Relaxed point defects in CrN2 (P63/mmc)

Each is one defect in a periodic cell, named by the atoms that it adds and removes. Nearby atoms may have rearranged, and its site needn't be the most stable one. Unless it was free, the lattice is the bulk crystal's, which may come from another functional.

One interstitial Ni atom (Cr24N48Ni), relaxed in r2SCAN with the lattice free:
73
Lattice="-2.7366 -4.74 7.364 -5.4733 0 -7.364 0 0 -22.092" pbc="T T T"
N -5.484 -0.026 -28.794
N -6.854 -2.395 -25.108
N -2.614 -0.079 -25.079
Cr -5.49 -1.613 -23.929
N -5.48 -0.016 -22.737
N -2.728 -0.017 -22.737
N -4.082 -2.37 -21.443
N -5.479 -0.011 -21.404
N -2.733 -0.019 -21.404
Cr -5.415 -3.136 -20.3
Cr -1.403 -0.832 -20.268
Cr -4.103 -0.801 -20.25
N -4.093 -2.376 -19.086
N -0.143 -0.1 -19.099
N -2.752 -0.019 -19.083
Ni -6.84 -3.962 -18.624
N -4.108 -2.383 -17.741
N -0.117 -0.083 -17.715
N -2.752 -0.02 -17.745
Cr -4.075 -3.968 -16.565
Cr -5.465 -1.561 -16.568
Cr -2.743 -1.594 -16.574
Cr -6.84 -3.962 -16.413
N -6.839 -2.373 -15.373
N -4.112 -2.373 -15.413
N -1.376 -2.38 -15.403
N -5.467 0 -15.403
N -2.748 -0.014 -15.403
N -4.125 -2.37 -14.079
N -1.373 -2.364 -14.066
N -5.461 -0.005 -14.065
N -2.747 -0.006 -14.065
N -6.835 -2.377 -14.04
Cr -5.473 -3.173 -12.886
Cr -2.794 -3.141 -12.936
Cr -4.106 -0.796 -12.893
Cr -1.375 -0.756 -12.904
N -8.205 -4.734 -11.719
N -6.826 -2.393 -11.719
N -4.114 -2.376 -11.722
N -1.37 -2.213 -11.735
N -5.451 -0.013 -11.721
N -6.824 -2.393 -10.381
N -4.1 -2.385 -10.377
N -1.369 -2.244 -10.351
N -5.454 -0.017 -10.38
Cr -6.84 -3.962 -9.211
Cr -4.134 -3.972 -9.204
Cr -5.466 -1.598 -9.21
Cr -2.744 -1.565 -9.201
N -6.832 -2.393 -8.039
N -4.107 -2.394 -8.049
N -5.469 -0.021 -8.039
N -2.729 -0.005 -8.039
N -6.839 -2.395 -6.701
N -4.103 -2.407 -6.715
N -2.717 -0.015 -6.702
Cr -4.101 -0.869 -5.572
Cr -5.475 -3.177 -5.529
Cr -2.734 -3.173 -5.522
Cr -1.323 -0.818 -5.54
N -5.481 -4.734 -4.357
N -6.851 -2.399 -4.357
N -4.103 -2.394 -4.358
N -2.587 -0.094 -4.371
N -5.476 -4.734 -3.016
N -2.734 -4.733 -3.017
N -4.102 -2.377 -3.013
Cr -6.84 -3.962 -1.841
Cr -4.101 -3.955 -1.846
Cr -2.711 -1.613 -1.84
N -4.091 -2.379 -0.685
Cr -2.729 -3.173 1.835
